Relaxed surfaces of Be3Rh4 (I4/mmm)

Miller indices refer to the conventional cell with roughly a = 2.7 Å, c = 20.0 Å. A slab's termination, or an adsorbate's site, needn't be the most stable one. Unless it was free, the lattice is the bulk crystal's, which may come from another functional.

A (001) slab (Be3Rh4), relaxed in RPBE:
7
Lattice="2.7924 0 0 0 2.7924 0 0 0 22.6994" pbc="T T F"
Rh 0 0 7.236
Be 1.396 1.396 8.575
Rh 0 0 9.97
Be 1.396 1.396 11.35
Rh 0 0 12.729
Be 1.396 1.396 14.125
Rh 0 0 15.464

A (001) slab with N added as an adsorbate (Be12NRh16), relaxed in RPBE with the first 16 atoms held:
29
Lattice="5.5849 0 0 0 5.5849 0 0 0 22.6994" pbc="T T F"
Rh 0 0 5.986
Rh 2.792 0 5.986
Rh 0 2.792 5.986
Rh 2.792 2.792 5.986
Be 1.396 1.396 7.325
Be 4.189 1.396 7.325
Be 1.396 4.189 7.325
Be 4.189 4.189 7.325
Rh 0 0 8.72
Rh 2.792 0 8.72
Rh 0 2.792 8.72
Rh 2.792 2.792 8.72
Be 1.396 1.396 10.1
Be 4.189 1.396 10.1
Be 1.396 4.189 10.1
Be 4.189 4.189 10.1
Rh 2.793 2.793 11.476
Rh 5.584 2.793 11.476
Rh 2.793 5.584 11.476
Rh 5.584 5.584 11.476
Be 1.396 1.396 12.789
Be 4.189 4.189 12.849
Be 4.189 1.396 12.891
Be 1.396 4.189 12.891
Rh 0.02 0.02 14.258
Rh 2.772 0.02 14.258
Rh 0.02 2.772 14.258
Rh 2.772 2.772 14.258
N 4.189 4.189 14.728

A (001) slab with O added as an adsorbate (Be12ORh16), relaxed in RPBE with the first 16 atoms held:
29
Lattice="5.5849 0 0 0 5.5849 0 0 0 22.6994" pbc="T T F"
Rh 0 0 5.986
Rh 2.792 0 5.986
Rh 0 2.792 5.986
Rh 2.792 2.792 5.986
Be 1.396 1.396 7.325
Be 4.189 1.396 7.325
Be 1.396 4.189 7.325
Be 4.189 4.189 7.325
Rh 0 0 8.72
Rh 2.792 0 8.72
Rh 0 2.792 8.72
Rh 2.792 2.792 8.72
Be 1.396 1.396 10.1
Be 4.189 1.396 10.1
Be 1.396 4.189 10.1
Be 4.189 4.189 10.1
Rh 0.003 0.003 11.477
Rh 2.79 0.003 11.477
Rh 0.003 2.79 11.477
Rh 2.79 2.79 11.477
Be 4.189 4.189 12.794
Be 1.396 1.396 12.857
Be 4.189 1.396 12.897
Be 1.396 4.189 12.897
Rh 2.82 2.82 14.251
Rh 5.558 2.82 14.251
Rh 2.82 5.558 14.251
Rh 5.558 5.558 14.251
O 1.396 1.396 14.977
